Relaxed surfaces of Si10AlPC12 (P3)

Miller indices refer to the conventional cell with roughly a = 5.3 Å, c = 10.1 Å. A slab's termination, or an adsorbate's site, needn't be the most stable one. Unless it was free, the lattice is the bulk crystal's, which may come from another functional.

A (0001) slab (2 Al, 24 C, 2 P and 20 Si atoms), relaxed in r2SCAN with the first 24 atoms held:
48
Lattice="5.3402 0 0 -2.6701 4.6247 0 0 0 32.2499" pbc="T T F"
C 2.67 1.542 12.038
C 0 0 12.059
C 0 3.083 12.091
Si 1.778 0.025 12.691
Si 4.43 1.527 12.691
Si 1.803 3.073 12.691
C 1.758 0.133 14.58
C 4.347 1.456 14.58
C 1.906 3.036 14.58
Si 0 0 15.218
P 2.67 1.542 15.184
Al 0 3.083 15.205
C 2.67 1.542 17.032
C 0 0 17.101
C 0 3.083 17.169
Si 0.875 1.551 17.725
Si -1.764 3.092 17.725
Si 0.889 4.607 17.725
C 3.561 0.011 19.622
C 0.899 1.536 19.622
C 3.55 3.078 19.622
Si 0 0 20.242
Si 2.67 1.542 20.24
Si 0 3.083 20.245
C 0 0 7.239
C 2.67 1.542 7.226
C 0 3.083 7.269
Si 3.562 0.008 7.595
Si 0.896 1.536 7.595
Si 3.553 3.081 7.595
C 0.886 1.545 9.595
C -1.775 3.085 9.595
C 0.89 4.62 9.595
Si 0 0 10.148
Si 2.67 1.542 10.136
Si 0 3.083 10.165
C 0 0 22.131
C 2.67 1.542 22.126
C 0 3.083 22.179
Si 1.77 0.033 22.764
Si 4.427 1.516 22.764
Si 1.813 3.076 22.764
C 1.762 0.133 24.676
C 4.344 1.459 24.676
C 1.904 3.032 24.676
Al 0 3.083 24.99
Si 0 0 25.244
P 2.67 1.542 25.449

A (10-10) slab (3 Al, 36 C, 3 P and 30 Si atoms), relaxed in r2SCAN with the first 24 atoms held:
72
Lattice="5.3402 0 0 0 10.0718 0 0 0 26.2792" pbc="T T F"
C 0 1.961 11.593
Si 3.576 2.517 11.585
C 3.55 4.414 11.598
Si 0 5.037 11.593
C 0 6.955 11.593
Si 1.803 7.555 11.604
C 1.906 9.444 11.64
Al 0 10.069 11.593
C 2.67 1.824 13.135
Si 0.875 2.517 13.125
C 0.899 4.414 13.141
Si 2.67 5.033 13.135
C 2.67 6.902 13.135
Si 4.43 7.555 13.149
P 2.67 10.048 13.135
C 4.347 9.444 13.221
C 1.758 9.444 14.544
Si 0 0.01 14.676
C 0 1.893 14.676
Si 3.559 2.517 14.694
C 3.561 4.414 14.665
Si 0 5.035 14.676
C 0 6.923 14.676
Si 1.778 7.555 14.651
C 2.674 1.941 6.875
Al 2.798 0.077 7.042
C 2.696 6.915 6.978
C 0.896 4.369 7.056
C 4.541 9.364 7.061
Si 1.097 2.627 7.192
Si 2.488 5.156 7.185
Si 4.306 7.644 7.235
Si 3.526 2.495 8.39
C 5.32 1.804 8.479
C 3.566 4.392 8.502
Si 5.319 5.02 8.488
C 0.024 6.88 8.527
Si 1.769 7.56 8.465
P 0.007 10.022 8.458
C 1.688 9.439 8.562
C 4.447 9.455 9.939
Si 2.683 0.019 10.037
C 2.678 1.901 10.045
Si 4.443 7.566 10.038
Si 0.891 2.518 10.062
C 0.873 4.416 10.06
Si 2.652 5.039 10.054
C 2.663 6.932 10.058
C 2.679 1.965 16.241
Si 0.913 2.523 16.187
C 0.868 4.418 16.224
Si 2.659 5.041 16.202
C 2.661 6.964 16.24
Si 4.471 7.552 16.21
Al 2.679 10.069 16.197
C 4.59 9.443 16.269
C 5.321 1.791 17.78
Si 3.542 2.501 17.814
C 3.584 4.385 17.793
Si 5.332 5.005 17.79
C 0.017 6.872 17.779
P 5.335 10.032 17.781
Si 1.761 7.532 17.851
C 1.656 9.413 17.896
Si 4.243 7.62 19.018
Si 2.787 0.127 19.079
Si 1.084 2.586 19.055
Si 2.506 5.126 19.09
C 4.375 9.378 19.105
C 0.927 4.316 19.216
C 2.671 1.854 19.338
C 2.672 6.87 19.336

A (11-20) slab (4 Al, 48 C, 4 P and 40 Si atoms), relaxed in r2SCAN with the first 37 atoms held:
96
Lattice="9.2495 0 0 0 10.0718 0 0 0 23.83" pbc="T T F"
C 3.036 9.444 9.86
Si 4.625 0.01 10.624
C 1.542 1.824 10.624
C 4.625 1.893 10.624
C 7.708 1.961 10.624
Si 1.542 5.033 10.624
Si 4.625 5.035 10.624
Si 7.708 5.037 10.624
C 1.542 6.902 10.624
C 4.625 6.923 10.624
C 7.708 6.955 10.624
P 1.542 10.048 10.624
Al 7.708 10.069 10.624
Si 3.092 2.517 11.53
Si 6.176 2.517 11.498
Si 9.231 2.517 11.513
C 0.011 4.414 11.514
C 3.078 4.414 11.504
C 6.16 4.414 11.523
C 1.456 9.444 12.3
Si 1.527 7.555 12.383
Si 4.65 7.555 12.401
Si 7.698 7.555 12.427
C 4.757 9.444 12.381
C 7.661 9.444 12.53
Si 0 0.01 13.294
C 6.166 1.824 13.294
C 0 1.893 13.294
C 3.083 1.961 13.294
Si 0 5.035 13.294
Si 3.083 5.037 13.294
Si 6.166 5.033 13.294
C 0 6.923 13.294
C 6.166 6.902 13.294
C 3.083 6.955 13.294
P 6.166 10.048 13.294
Al 3.083 10.069 13.294
C 1.474 9.347 7.05
Si 1.548 7.651 7.232
C 4.735 9.375 7.169
Si 4.619 7.659 7.26
Si 7.709 7.67 7.304
C 7.665 9.394 7.325
Al 3.072 0.191 7.616
Si 0.03 0.062 7.838
C 3.084 6.743 7.779
C 0.001 6.808 7.842
C 6.165 6.824 7.849
P 6.151 0.02 7.92
C 3.085 2.151 7.947
C 6.166 1.772 8.02
C 0.001 1.895 8.005
Si 3.085 4.79 7.996
Si 9.248 4.98 8.105
Si 6.17 5.049 8.188
Si 7.702 2.416 8.796
Si 1.518 2.488 8.787
Si 4.656 2.459 8.795
C 7.696 4.35 8.808
C 1.513 4.383 8.88
C 4.669 4.367 8.856
C 6.087 9.436 9.65
C 0.124 9.452 9.709
Si 0.028 7.595 9.759
Si 3.071 7.585 9.757
Si 6.15 7.596 9.759
Si 4.609 2.561 14.145
Si 7.719 2.536 14.201
Si 1.547 2.553 14.155
C 1.538 4.428 14.166
C 4.634 4.419 14.17
C 7.702 4.414 14.182
C 0.143 9.417 15.029
C 6.069 9.407 14.98
Si 3.095 7.519 15.148
Si 6.158 7.497 15.11
Si 9.241 7.538 15.12
C 3.022 9.418 15.242
Si 4.582 0.03 15.721
C 1.538 6.854 15.814
C 4.624 6.885 15.866
C 7.704 7.003 15.923
Al 7.729 9.927 15.857
C 1.529 1.77 16.007
C 4.632 1.816 16.067
C 7.703 1.801 16.091
Si 1.536 5.045 16.055
Si 4.624 5.074 16.068
Si 7.707 5.145 16.082
P 1.503 9.968 16.069
Si 3.062 2.614 16.625
Si 9.238 2.637 16.625
Si 6.189 2.663 16.641
C 3.078 4.325 16.708
C 6.169 4.376 16.731
C 9.244 4.355 16.721

A (11-22) slab (5 Al, 60 C, 5 P and 50 Si atoms), relaxed in r2SCAN with the first 46 atoms held:
120
Lattice="9.2495 0 0 0 11.3999 0 0 0 25.7596" pbc="T T F"
Si 3.073 10.021 10.651
C 1.536 6.823 11.323
C 4.636 6.819 11.316
C 7.703 6.814 11.307
C 6.166 4.113 11.742
C 0 4.174 11.71
C 3.083 4.234 11.678
C 1.542 9.85 11.723
C 4.625 9.869 11.713
C 7.708 9.897 11.698
C 1.456 1.481 12.013
C 4.757 1.519 12.085
C 7.661 1.589 12.216
Si 1.551 5.135 12.19
Si 4.607 5.142 12.203
Si 7.716 5.15 12.218
Si 0 2.511 12.592
Al 3.083 2.499 12.598
P 6.166 2.481 12.608
Si 1.542 8.199 12.598
Si 4.625 8.2 12.597
Si 7.708 8.203 12.596
Si 1.527 11.251 12.972
Si 4.65 11.26 12.987
Si 7.698 11.271 13.01
C 0.011 8.07 13.675
C 3.078 8.065 13.666
C 6.16 8.074 13.682
C 7.708 5.485 14.037
C 1.542 5.364 14.101
C 4.625 5.425 14.069
C 0 11.12 14.072
C 3.083 11.148 14.057
C 6.166 11.101 14.082
C 6.08 2.732 14.372
C 0.133 2.77 14.444
Si 6.176 6.386 14.549
C 3.036 2.84 14.575
Si 3.092 6.401 14.577
Si 9.231 6.393 14.562
P 1.542 3.732 14.967
Al 7.708 3.75 14.957
Si 4.625 3.762 14.951
Si 6.166 9.45 14.957
Si 0 9.451 14.956
Si 3.083 9.453 14.955
C 3.094 1.756 6.893
C 0.008 1.597 7.059
Al 3.101 11.211 7.118
C 6.17 1.481 7.172
C 1.472 10.228 7.325
C 4.761 10.275 7.39
Si 1.562 2.246 7.582
Si 4.611 2.235 7.61
Si 7.722 2.231 7.629
C 7.67 10.366 7.593
Si 0.026 11.26 7.722
P 6.158 11.227 7.812
Si 1.549 6.184 7.942
Si 4.618 6.195 7.985
Si 7.713 6.191 8.01
Si 1.534 8.754 8.297
Si 4.647 8.756 8.319
Si 7.702 8.752 8.357
C 0.024 5.612 8.921
C 3.076 5.597 8.907
C 6.155 5.616 8.934
C 4.626 2.96 9.327
C 7.708 3.052 9.267
C 1.551 2.887 9.371
C 0.011 8.595 9.398
C 3.085 8.599 9.373
C 6.161 8.582 9.41
C 0.133 0.249 9.703
C 6.083 0.193 9.65
Si 0.001 3.915 9.798
Si 3.089 3.914 9.819
Si 6.167 3.911 9.79
C 3.042 0.325 9.919
P 1.557 1.177 10.238
Si 4.618 1.212 10.216
Al 7.71 1.22 10.207
Si 0.004 6.968 10.268
Si 3.083 6.957 10.259
Si 6.164 6.967 10.273
Si 0.028 10.034 10.62
Si 6.151 10.018 10.619
Si 6.156 1.11 15.244
Si 0.016 1.113 15.256
Si 3.07 1.121 15.276
C 1.539 9.34 16.098
C 4.633 9.326 16.12
C 7.701 9.335 16.09
C 1.536 0.953 16.239
C 4.623 0.968 16.229
C 7.705 1.036 16.222
C 9.238 6.611 16.436
C 6.18 6.585 16.51
C 3.064 6.719 16.494
Si 4.64 7.557 16.62
C 1.444 3.891 16.894
C 4.745 3.91 16.919
Si 9.177 4.915 17.065
Si 1.484 7.668 17.119
Si 7.744 7.658 17.103
C 7.644 3.997 17.154
Al 3.099 4.908 17.153
Si 1.534 10.81 17.316
Si 4.624 10.846 17.33
Si 7.708 10.836 17.287
P 6.116 4.985 17.593
Si 1.512 2.103 17.688
Si 4.646 2.142 17.69
Si 7.696 2.15 17.746
C 3.074 0.011 18.207
C 6.176 11.381 18.201
C 9.239 11.394 18.195
C 6.162 1.35 18.418
C 3.085 1.389 18.394
C 9.235 1.362 18.427
